Relaxed surfaces of VSbO5 (P21)

Miller indices refer to the conventional cell with roughly a = 13.4 Å, b = 5.3 Å, c = 13.4 Å, beta = 119.7°. A slab's termination, or an adsorbate's site, needn't be the most stable one. Unless it was free, the lattice is the bulk crystal's, which may come from another functional.

A (10-1) slab with NH3 added as an adsorbate (3 H, 1 N, 80 O, 16 Sb and 16 V atoms), relaxed in r2SCAN+rVV10+U with the first 30 atoms held:
116
Lattice="10.5102 0 0 0 13.4853 0 0 0 27.3051" pbc="T T F"
O 5.208 6.595 6.159
O 10.463 6.597 6.157
O 5.173 13.428 6.197
O 10.428 13.43 6.199
O 1.891 1.183 7.592
O 7.144 1.182 7.593
V 0.327 0.288 7.673
V 5.581 0.288 7.671
V 0.059 7.067 7.651
V 5.314 7.067 7.651
O 1.707 7.729 7.867
O 6.962 7.729 7.868
O 4.202 8.436 7.897
O 9.456 8.436 7.898
O 4.421 1.382 8.418
O 9.676 1.381 8.419
O 0.414 12.273 8.601
O 5.669 12.274 8.602
O 5.034 5.666 8.687
O 10.289 5.666 8.686
Sb 2.787 2.254 8.921
Sb 8.042 2.254 8.921
Sb 2.682 9.022 8.908
Sb 7.937 9.023 8.909
O 1.167 3.292 9.02
O 6.422 3.292 9.02
O 3.603 10.627 9.456
O 8.858 10.627 9.456
O 0.975 9.623 9.579
O 6.23 9.623 9.579
O 3.718 3.618 9.841
O 8.982 3.584 9.887
Sb 0.178 4.486 10.136
Sb 5.43 4.488 10.143
Sb 5.295 11.205 10.145
Sb 0.043 11.212 10.178
O 7.568 1.083 10.414
O 2.384 1.14 10.489
O 3.103 7.991 10.519
O 8.36 7.983 10.51
O 1.741 5.606 10.699
O 6.989 5.594 10.758
O 6.94 11.895 11.007
O 1.705 11.982 10.975
O 4.348 12.733 11.052
O 9.563 12.747 11.065
O 4.416 5.687 11.377
O 9.688 5.681 11.375
V 2.944 6.539 11.43
V 8.221 6.54 11.437
V 2.747 13.214 11.41
V 7.942 13.192 11.375
O 5.74 3.343 11.738
O 0.542 3.395 11.762
O 4.947 10.196 11.813
O 10.331 10.309 11.915
O 7.527 0.03 13.001
O 2.665 6.852 13.08
O 8.032 6.893 13.085
O 2.489 13.385 13.099
O 8.981 2.267 13.227
O 3.735 2.19 13.303
V 5.187 3.08 13.327
V 10.453 3.099 13.323
V 5.087 9.883 13.465
V 10.383 9.967 13.6
O 6.176 8.615 13.727
O 0.92 8.635 13.874
O 3.545 9.399 13.976
O 8.78 9.467 13.991
O 1.094 2.18 14.112
O 6.397 2.264 14.142
O 4.828 4.593 14.129
O 10.135 4.596 14.205
O 5.699 11.301 14.26
O 0.382 11.266 14.532
Sb 7.996 1.093 14.584
Sb 2.705 1.081 14.658
O 9.621 0.126 14.755
Sb 2.505 7.881 14.791
Sb 7.756 7.964 14.762
O 4.436 0.42 15.195
O 6.869 6.371 15.442
O 4.237 7.185 15.353
O 1.571 6.311 15.547
O 9.468 7.313 15.467
Sb 5.175 5.573 15.745
O 1.683 0.03 15.829
O 6.952 0.034 15.802
Sb 10.321 5.659 15.774
Sb 5.373 12.383 15.838
O 8.417 2.466 15.906
O 3.018 2.621 15.87
O 3.713 11.451 16.188
Sb 10.493 12.569 16.151
O 7.302 8.97 16.319
O 8.903 11.354 16.307
O 2.253 8.9 16.379
O 6.165 4.151 16.643
O 0.893 4.264 16.944
V 7.816 3.663 17.024
O 8.999 5.026 17.003
O 3.802 5.099 17.043
V 2.712 3.73 17.131
V 2.558 10.501 17.132
V 7.717 10.485 17.189
O 1.034 11.354 17.271
O 6.207 11.479 17.3
H 0.281 3.856 17.579
N 10.017 0.31 17.664
H 9.008 0.408 17.742
O 2.778 3.036 18.536
O 7.832 3.047 18.474
H 10.343 13.379 18.532
O 3.098 10.26 18.589
O 8.209 10.176 18.653

A (10-1) slab with NH3 added as an adsorbate (3 H, 1 N, 80 O, 16 Sb and 16 V atoms), relaxed in r2SCAN+rVV10+U with the first 30 atoms held:
116
Lattice="10.5102 0 0 0 13.4853 0 0 0 27.3051" pbc="T T F"
O 2.642 3.133 6.199
O 7.897 3.136 6.197
O 2.958 9.997 6.158
O 8.213 9.996 6.157
O 1.028 11.4 7.444
O 6.284 11.4 7.444
V 2.533 10.415 7.608
V 7.789 10.415 7.608
V 2.604 3.669 7.673
V 7.855 3.666 7.673
O 3.699 5.086 7.79
O 8.951 5.083 7.795
O 0.941 4.247 7.957
O 6.192 4.242 7.96
O 3.754 11.46 8.335
O 9.009 11.461 8.334
O 2.228 8.947 8.554
O 7.484 8.948 8.554
O 3.094 2.352 8.746
O 8.35 2.352 8.746
Sb 0.13 12.372 8.838
Sb 5.386 12.372 8.838
Sb 5.166 5.605 8.893
Sb 10.421 5.605 8.893
O 1.799 13.343 9.043
O 7.054 13.343 9.043
O 1.61 6.312 9.405
O 6.865 6.312 9.405
O 4.238 7.174 9.554
O 9.493 7.174 9.554
O 4.512 0.341 9.642
O 9.765 0.341 9.639
Sb 2.789 1.073 10.135
Sb 8.044 1.075 10.14
Sb 2.52 7.86 10.112
Sb 7.773 7.856 10.097
O 0.347 11.254 10.425
O 5.617 11.256 10.432
O 4.927 4.511 10.502
O 10.187 4.516 10.504
O 1.21 2.159 10.695
O 6.47 2.159 10.721
O 3.531 9.407 10.892
O 8.771 9.382 10.913
O 0.921 8.643 11.043
O 6.179 8.624 11.031
V 5.1 9.882 11.342
V 10.338 9.889 11.343
V 0.018 3.095 11.427
V 5.263 3.096 11.434
O 3.819 2.183 11.48
O 9.08 2.19 11.479
O 2.601 13.295 11.649
O 7.888 13.307 11.668
O 7.897 6.816 11.785
O 2.673 6.914 11.845
O 0.593 3.444 13.001
O 5.802 3.467 13.013
O 5.033 10.183 13.014
O 10.237 10.254 12.998
V 2.777 13.12 13.338
O 4.472 5.747 13.443
O 9.729 5.68 13.376
V 8.258 6.526 13.401
V 8.026 13.109 13.359
V 2.99 6.598 13.48
O 6.984 11.85 13.73
O 1.71 11.904 13.774
O 4.364 12.691 13.786
O 9.61 12.716 13.863
O 2.3 1.105 14.13
O 7.502 1.061 14.178
O 1.773 5.666 14.197
O 7.057 5.653 14.194
O 8.515 8.043 14.205
O 3.221 8.039 14.377
Sb 0.199 4.508 14.646
Sb 5.447 4.539 14.667
Sb 0.098 11.168 14.716
Sb 5.36 11.166 14.702
O 9.034 3.516 14.8
O 3.755 3.6 14.866
O 1.081 9.618 15.242
O 6.354 9.655 15.364
O 3.689 10.651 15.492
O 8.909 10.652 15.507
Sb 2.764 2.196 15.658
Sb 8.009 2.187 15.675
O 1.235 3.359 15.786
O 6.506 3.381 15.775
Sb 8.075 8.954 15.844
Sb 2.756 9.036 16.025
O 4.423 1.302 16.104
O 9.654 1.258 16.141
O 5.032 5.723 16.13
O 10.197 5.687 16.085
O 5.822 12.313 16.184
O 0.567 12.221 16.286
O 1.778 7.555 16.832
O 7.108 7.62 16.837
V 0.331 0.337 17.035
V 5.581 0.357 17.019
O 4.293 8.4 17.03
O 9.571 8.444 16.95
O 1.915 1.165 17.052
O 7.152 1.218 17.108
V 0.129 7.033 17.148
V 5.442 7.075 17.185
H 1.547 10.883 17.609
N 2.292 10.212 17.818
H 3.125 10.729 18.092
O 5.07 0.07 18.482
O 10.426 0.106 18.535
H 2.009 9.612 18.588
O 0.069 6.568 18.652
O 5.423 6.585 18.68

A (10-1) slab with NH3 added as an adsorbate (3 H, 1 N, 80 O, 16 Sb and 16 V atoms), relaxed in r2SCAN+rVV10+U with the first 30 atoms held:
116
Lattice="10.5102 0 0 0 13.4853 0 0 0 27.3051" pbc="T T F"
O 5.208 6.595 6.159
O 10.463 6.597 6.157
O 5.173 13.428 6.197
O 10.428 13.43 6.199
O 1.891 1.183 7.592
O 7.144 1.182 7.593
V 0.327 0.288 7.673
V 5.581 0.288 7.671
V 0.059 7.067 7.651
V 5.314 7.067 7.651
O 1.707 7.729 7.867
O 6.962 7.729 7.868
O 4.202 8.436 7.897
O 9.456 8.436 7.898
O 4.421 1.382 8.418
O 9.676 1.381 8.419
O 0.414 12.273 8.601
O 5.669 12.274 8.602
O 5.034 5.666 8.687
O 10.289 5.666 8.686
Sb 2.787 2.254 8.921
Sb 8.042 2.254 8.921
Sb 2.682 9.022 8.908
Sb 7.937 9.023 8.909
O 1.167 3.292 9.02
O 6.422 3.292 9.02
O 3.603 10.627 9.456
O 8.858 10.627 9.456
O 0.975 9.623 9.579
O 6.23 9.623 9.579
O 3.73 3.587 9.878
O 8.98 3.598 9.861
Sb 0.182 4.482 10.14
Sb 5.436 4.49 10.156
Sb 0.037 11.206 10.156
Sb 5.295 11.209 10.153
O 2.351 1.088 10.441
O 7.617 1.101 10.462
O 3.077 8.007 10.529
O 8.388 8 10.498
O 1.762 5.58 10.691
O 7.013 5.606 10.686
O 1.652 11.935 11.057
O 6.91 11.949 11.051
O 4.304 12.703 11.093
O 9.558 12.703 11.098
O 4.437 5.734 11.356
O 9.714 5.693 11.36
V 2.946 6.538 11.421
V 8.237 6.536 11.388
V 2.7 13.203 11.42
V 7.958 13.209 11.437
O 0.497 3.365 11.758
O 5.73 3.464 11.826
O 4.988 10.168 11.809
O 10.222 10.167 11.82
O 8.031 6.897 13.019
O 2.393 0.043 13.07
O 7.657 0.011 13.102
O 2.683 6.82 13.076
O 8.972 2.272 13.332
O 3.705 2.33 13.375
V 10.434 3.142 13.35
V 5.172 3.208 13.434
V 5.096 9.841 13.459
V 10.343 9.846 13.473
O 0.924 8.597 13.767
O 6.191 8.598 13.759
O 3.529 9.391 13.937
O 8.778 9.415 13.997
O 10.101 4.659 14.14
O 1.091 2.282 14.189
O 6.354 2.28 14.195
O 4.857 4.627 14.347
O 0.441 11.26 14.274
O 5.701 11.252 14.274
Sb 2.7 1.17 14.674
Sb 7.943 1.176 14.685
Sb 7.776 7.848 14.748
Sb 2.516 7.865 14.768
O 4.394 0.288 14.973
O 9.627 0.3 15.062
O 6.84 6.294 15.317
O 4.216 7.258 15.428
O 9.499 7.253 15.409
O 1.543 6.416 15.566
O 1.657 0.001 15.788
O 6.908 0.034 15.841
Sb 10.356 5.582 15.82
Sb 0.094 12.361 15.821
Sb 5.355 12.377 15.802
O 8.347 2.493 16.031
Sb 5.157 5.67 16.023
O 3.062 2.404 16.097
O 7.363 8.901 16.336
O 2.168 9.042 16.264
O 8.963 11.397 16.264
O 3.704 11.477 16.288
O 0.828 4.174 16.709
O 6.166 4.232 16.883
O 3.618 5.047 17.019
O 8.914 5.15 17.016
V 2.49 3.701 17.144
V 2.504 10.526 17.145
V 7.751 10.465 17.119
V 7.831 3.736 17.169
O 6.22 11.384 17.21
O 0.959 11.439 17.272
H 6.281 7.585 17.597
N 5.566 6.886 17.813
H 4.714 7.369 18.088
O 2.467 3.2 18.637
O 7.901 3.197 18.647
H 5.873 6.299 18.584
O 3 10.156 18.593
O 8.182 10.159 18.599

A (10-1) slab with NH3 added as an adsorbate (3 H, 1 N, 80 O, 16 Sb and 16 V atoms), relaxed in r2SCAN+rVV10+U with the first 30 atoms held:
116
Lattice="10.5102 0 0 0 13.4853 0 0 0 27.3051" pbc="T T F"
O 5.208 6.595 6.159
O 10.463 6.597 6.157
O 5.173 13.428 6.197
O 10.428 13.43 6.199
O 1.891 1.183 7.592
O 7.144 1.182 7.593
V 0.327 0.288 7.673
V 5.581 0.288 7.671
V 0.059 7.067 7.651
V 5.314 7.067 7.651
O 1.707 7.729 7.867
O 6.962 7.729 7.868
O 4.202 8.436 7.897
O 9.456 8.436 7.898
O 4.421 1.382 8.418
O 9.676 1.381 8.419
O 0.414 12.273 8.601
O 5.669 12.274 8.602
O 5.034 5.666 8.687
O 10.289 5.666 8.686
Sb 2.787 2.254 8.921
Sb 8.042 2.254 8.921
Sb 2.682 9.022 8.908
Sb 7.937 9.023 8.909
O 1.167 3.292 9.02
O 6.422 3.292 9.02
O 3.603 10.627 9.456
O 8.858 10.627 9.456
O 0.975 9.623 9.579
O 6.23 9.623 9.579
O 3.724 3.606 9.854
O 8.976 3.596 9.869
Sb 0.175 4.49 10.138
Sb 5.435 4.487 10.144
Sb 5.294 11.201 10.147
Sb 0.042 11.212 10.172
O 7.574 1.084 10.417
O 2.393 1.12 10.49
O 3.109 7.992 10.509
O 8.355 7.992 10.519
O 1.739 5.601 10.703
O 6.995 5.601 10.74
O 6.932 11.905 11.013
O 1.68 11.978 11.026
O 4.33 12.705 11.084
O 9.559 12.737 11.076
O 4.428 5.686 11.37
O 9.68 5.69 11.374
V 2.955 6.536 11.416
V 8.212 6.545 11.443
V 2.737 13.212 11.443
V 7.94 13.196 11.382
O 0.511 3.377 11.738
O 5.761 3.362 11.753
O 4.989 10.151 11.804
O 10.281 10.271 11.889
O 7.525 0.047 13.006
O 2.707 6.868 13.056
O 7.99 6.881 13.094
O 2.494 13.413 13.139
O 3.745 2.217 13.289
O 8.935 2.305 13.268
V 5.189 3.119 13.34
V 10.429 3.12 13.313
V 5.107 9.881 13.466
V 10.389 9.922 13.557
O 0.952 8.635 13.807
O 6.225 8.67 13.823
O 3.559 9.4 13.965
O 8.823 9.423 14.027
O 1.062 2.175 14.074
O 4.827 4.625 14.135
O 6.385 2.301 14.189
O 10.167 4.605 14.185
O 5.647 11.357 14.211
O 0.446 11.258 14.465
Sb 7.967 1.122 14.592
Sb 2.696 1.162 14.67
O 9.606 0.142 14.754
Sb 2.529 7.88 14.78
Sb 7.796 7.899 14.815
O 4.4 0.465 15.255
O 4.252 7.211 15.37
O 1.59 6.355 15.485
O 6.82 6.39 15.512
O 9.514 7.237 15.454
O 6.938 0.012 15.779
O 2.971 2.692 15.833
Sb 5.131 5.561 15.8
Sb 10.391 5.579 15.835
Sb 5.342 12.402 15.807
O 1.616 0.148 15.872
O 8.444 2.326 16.047
Sb 0.032 12.493 15.984
O 3.67 11.486 16.17
O 2.216 8.967 16.329
O 8.919 11.444 16.339
O 7.44 8.965 16.376
O 6.15 4.112 16.622
O 0.861 4.301 16.912
O 8.883 5.027 16.899
V 7.799 3.649 17.053
V 2.56 3.789 17.12
O 3.757 5.115 17.072
V 2.532 10.528 17.115
V 7.726 10.516 17.188
O 6.175 11.438 17.236
O 1.005 11.424 17.275
H 9.377 1.053 17.369
N 9.994 0.292 17.678
H 0.336 0.704 18.056
H 9.533 13.245 18.413
O 2.605 3.033 18.502
O 7.824 3.132 18.544
O 3.08 10.273 18.565
O 8.179 10.29 18.68

A (10-1) slab with NH3 added as an adsorbate (3 H, 1 N, 80 O, 16 Sb and 16 V atoms), relaxed in r2SCAN+rVV10+U with the first 30 atoms held:
116
Lattice="10.5102 0 0 0 13.4853 0 0 0 27.3051" pbc="T T F"
O 2.642 3.133 6.199
O 7.897 3.136 6.197
O 2.958 9.997 6.158
O 8.213 9.996 6.157
O 1.028 11.4 7.444
O 6.284 11.4 7.444
V 2.533 10.415 7.608
V 7.789 10.415 7.608
V 2.604 3.669 7.673
V 7.855 3.666 7.673
O 3.699 5.086 7.79
O 8.951 5.083 7.795
O 0.941 4.247 7.957
O 6.192 4.242 7.96
O 3.754 11.46 8.335
O 9.009 11.461 8.334
O 2.228 8.947 8.554
O 7.484 8.948 8.554
O 3.094 2.352 8.746
O 8.35 2.352 8.746
Sb 0.13 12.372 8.838
Sb 5.386 12.372 8.838
Sb 5.166 5.605 8.893
Sb 10.421 5.605 8.893
O 1.799 13.343 9.043
O 7.054 13.343 9.043
O 1.61 6.312 9.405
O 6.865 6.312 9.405
O 4.238 7.174 9.554
O 9.493 7.174 9.554
O 4.497 0.316 9.677
O 9.763 0.331 9.655
Sb 8.042 1.073 10.136
Sb 2.521 7.858 10.098
Sb 7.774 7.858 10.103
Sb 2.779 1.079 10.153
O 0.352 11.235 10.416
O 5.602 11.238 10.424
O 4.917 4.528 10.498
O 10.174 4.526 10.511
O 1.197 2.187 10.677
O 6.451 2.159 10.655
O 3.537 9.366 10.94
O 8.792 9.365 10.942
O 0.945 8.628 11.065
O 6.196 8.637 11.068
V 0.001 3.099 11.427
V 5.279 3.103 11.403
V 5.101 9.886 11.373
V 10.362 9.881 11.363
O 3.826 2.216 11.475
O 9.063 2.19 11.474
O 7.839 13.306 11.657
O 2.567 13.394 11.728
O 2.651 6.785 11.764
O 7.894 6.799 11.785
O 5.919 3.489 12.944
O 0.552 3.417 13.016
O 5.031 10.241 13.036
O 10.311 10.252 13.017
O 9.749 5.685 13.36
O 4.528 5.762 13.387
V 3.01 6.53 13.381
V 8.268 6.519 13.398
V 8.006 13.149 13.351
V 2.753 13.211 13.432
O 6.945 11.935 13.803
O 1.694 11.963 13.834
O 9.583 12.72 13.827
O 4.337 12.722 13.868
O 7.545 1.145 14.124
O 1.827 5.623 14.156
O 7.057 5.672 14.212
O 8.529 8.043 14.189
O 3.176 8.064 14.173
O 2.326 1.147 14.283
Sb 0.214 4.516 14.645
Sb 5.466 4.496 14.594
O 3.814 3.502 14.67
Sb 0.086 11.215 14.743
Sb 5.335 11.209 14.756
O 9.009 3.649 14.904
O 6.334 9.659 15.339
O 1.059 9.663 15.35
O 3.637 10.642 15.516
O 8.887 10.635 15.456
Sb 8.034 2.211 15.665
Sb 2.854 2.311 15.829
O 6.497 3.377 15.771
O 1.277 3.454 15.815
Sb 2.777 8.962 15.826
Sb 8.046 8.951 15.817
O 10.291 5.839 16
O 4.49 1.253 16.057
O 9.708 1.332 16.057
O 4.946 5.612 16.115
O 5.776 12.235 16.322
O 0.463 12.266 16.3
O 7.062 7.542 16.718
O 1.816 7.668 16.881
O 4.299 8.366 16.857
V 0.318 0.385 17.031
V 5.603 0.363 17.036
O 9.483 8.453 17.002
O 1.91 1.173 17.086
O 7.198 1.197 17.065
V 5.409 7.024 17.091
V 0.136 7.117 17.143
H 4.094 4.212 17.361
N 3.461 3.444 17.61
H 2.631 3.84 18.047
H 3.914 2.826 18.282
O 10.318 0.237 18.511
O 5.069 0.299 18.52
O 0.096 6.528 18.603
O 5.344 6.562 18.598

A (10-1) slab (80 O, 16 Sb and 16 V atoms), relaxed in r2SCAN+rVV10+U with the first 30 atoms held:
112
Lattice="10.5102 0 0 0 13.4853 0 0 0 27.3051" pbc="T T F"
O 5.208 6.595 6.159
O 10.463 6.597 6.157
O 5.173 13.428 6.197
O 10.428 13.43 6.199
O 1.891 1.183 7.592
O 7.144 1.182 7.593
V 0.327 0.288 7.673
V 5.581 0.288 7.671
V 0.059 7.067 7.651
V 5.314 7.067 7.651
O 1.707 7.729 7.867
O 6.962 7.729 7.868
O 4.202 8.436 7.897
O 9.456 8.436 7.898
O 4.421 1.382 8.418
O 9.676 1.381 8.419
O 0.414 12.273 8.601
O 5.669 12.274 8.602
O 5.034 5.666 8.687
O 10.289 5.666 8.686
Sb 2.787 2.254 8.921
Sb 8.042 2.254 8.921
Sb 2.682 9.022 8.908
Sb 7.937 9.023 8.909
O 1.167 3.292 9.02
O 6.422 3.292 9.02
O 3.603 10.627 9.456
O 8.858 10.627 9.456
O 0.975 9.623 9.579
O 6.23 9.623 9.579
O 3.723 3.601 9.859
O 8.977 3.602 9.858
Sb 0.177 4.487 10.142
Sb 5.433 4.488 10.142
Sb 0.04 11.208 10.155
Sb 5.295 11.208 10.155
O 2.362 1.1 10.457
O 7.618 1.1 10.458
O 3.097 7.994 10.517
O 8.352 7.995 10.518
O 1.743 5.596 10.717
O 6.997 5.597 10.717
O 1.661 11.945 11.045
O 6.916 11.946 11.045
O 4.309 12.707 11.091
O 9.564 12.707 11.09
O 4.429 5.695 11.367
O 9.684 5.695 11.366
V 2.954 6.538 11.427
V 8.209 6.538 11.427
V 2.707 13.206 11.428
V 7.963 13.206 11.428
O 0.498 3.376 11.753
O 5.753 3.376 11.753
O 4.989 10.175 11.818
O 10.243 10.175 11.818
O 2.41 0.004 13.092
O 7.668 0.003 13.093
O 2.72 6.859 13.076
O 7.976 6.859 13.076
O 3.711 2.279 13.307
O 8.967 2.277 13.307
V 5.178 3.141 13.342
V 10.433 3.141 13.343
V 5.107 9.864 13.474
V 10.361 9.865 13.474
O 0.945 8.62 13.78
O 6.2 8.618 13.779
O 3.547 9.407 13.967
O 8.802 9.407 13.968
O 1.096 2.265 14.153
O 6.35 2.262 14.151
O 4.86 4.641 14.163
O 10.112 4.642 14.162
O 0.442 11.286 14.276
O 5.698 11.284 14.277
Sb 2.704 1.171 14.67
Sb 7.959 1.172 14.671
Sb 2.524 7.885 14.79
Sb 7.779 7.885 14.789
O 4.402 0.333 15.037
O 9.657 0.336 15.044
O 4.246 7.246 15.41
O 9.501 7.246 15.409
O 1.555 6.396 15.513
O 6.811 6.396 15.513
O 1.661 0.05 15.824
O 6.915 0.05 15.825
Sb 5.113 5.584 15.834
Sb 10.368 5.584 15.832
Sb 0.103 12.39 15.827
Sb 5.358 12.39 15.827
O 3.076 2.523 15.986
O 8.328 2.528 15.984
O 2.183 9.017 16.306
O 7.438 9.016 16.306
O 3.701 11.482 16.27
O 8.957 11.482 16.268
O 0.858 4.215 16.762
O 6.113 4.219 16.77
O 3.664 5.123 17.004
O 8.921 5.124 17.006
V 2.537 3.752 17.126
V 7.793 3.754 17.128
V 2.513 10.536 17.155
V 7.769 10.535 17.153
O 0.966 11.447 17.257
O 6.221 11.446 17.256
O 2.558 3.178 18.587
O 7.817 3.177 18.588
O 2.992 10.234 18.616
O 8.247 10.233 18.615
